Relaxed structures: MoTe2 on PtSTe

In the stack, the two sheets are strained by up to about 3% to share a cell.

The stack (Mo13Pt12S12Te38), relaxed in r2SCAN+rVV10:
75
Lattice="12.8919 0 0 -6.4459 11.1647 0 0 0 24.1357" pbc="T T F"
S 2.147 0 6.984
S 8.592 0.001 6.982
S -1.074 1.859 6.983
S 5.373 1.861 6.982
S 2.151 3.723 6.982
S 8.595 3.722 6.981
S -1.076 5.581 6.982
S 5.372 5.582 6.982
S -4.296 7.441 6.983
S 2.149 7.443 6.982
S -1.075 9.306 6.982
S 5.372 9.305 6.983
Pt 0 0 8.208
Pt 6.445 0.002 8.205
Pt 3.223 1.861 8.206
Pt 9.668 1.86 8.206
Pt 0 3.72 8.204
Pt 6.447 3.722 8.206
Pt -3.223 5.581 8.205
Pt 3.225 5.583 8.203
Pt -0.001 7.443 8.202
Pt 6.447 7.443 8.207
Pt -3.224 9.304 8.207
Pt 3.223 9.305 8.205
Te 4.297 0.001 9.676
Te 10.74 0.002 9.676
Te 1.079 1.861 9.675
Te 7.519 1.862 9.679
Te 4.303 3.724 9.675
Te 10.744 3.717 9.674
Te 1.077 5.582 9.665
Te 7.521 5.58 9.678
Te -2.151 7.438 9.67
Te 4.297 7.447 9.671
Te -5.372 9.303 9.677
Te 1.069 9.306 9.669
Te 6.755 3.89 13.55
Te 5.769 0.457 13.552
Te 9.236 1.317 13.551
Te -0.191 2.177 13.556
Te 3.282 3.03 13.556
Te -2.669 4.756 13.557
Te 0.803 5.61 13.568
Te 4.276 6.461 13.559
Te 7.748 7.326 13.553
Te -1.669 8.19 13.561
Te 1.803 9.043 13.562
Te 5.269 9.901 13.554
Te -4.152 10.763 13.552
Mo 0.31 0.17 15.338
Mo 3.782 1.027 15.339
Mo 7.253 1.888 15.339
Mo 10.721 2.748 15.339
Mo 1.3 3.604 15.342
Mo 4.772 4.461 15.34
Mo 8.241 5.323 15.339
Mo -1.179 6.183 15.343
Mo 2.294 7.04 15.344
Mo 5.764 7.899 15.339
Mo -3.657 8.759 15.339
Mo -0.183 9.618 15.341
Mo 3.288 10.477 15.34
Te 5.764 0.457 17.124
Te 9.235 1.315 17.124
Te -0.186 2.174 17.124
Te 3.285 3.032 17.124
Te 6.756 3.891 17.124
Te -2.666 4.75 17.124
Te 0.806 5.609 17.125
Te 4.277 6.468 17.125
Te 7.748 7.327 17.124
Te -1.673 8.186 17.125
Te 1.798 9.045 17.125
Te 5.269 9.904 17.124
Te -4.153 10.762 17.124
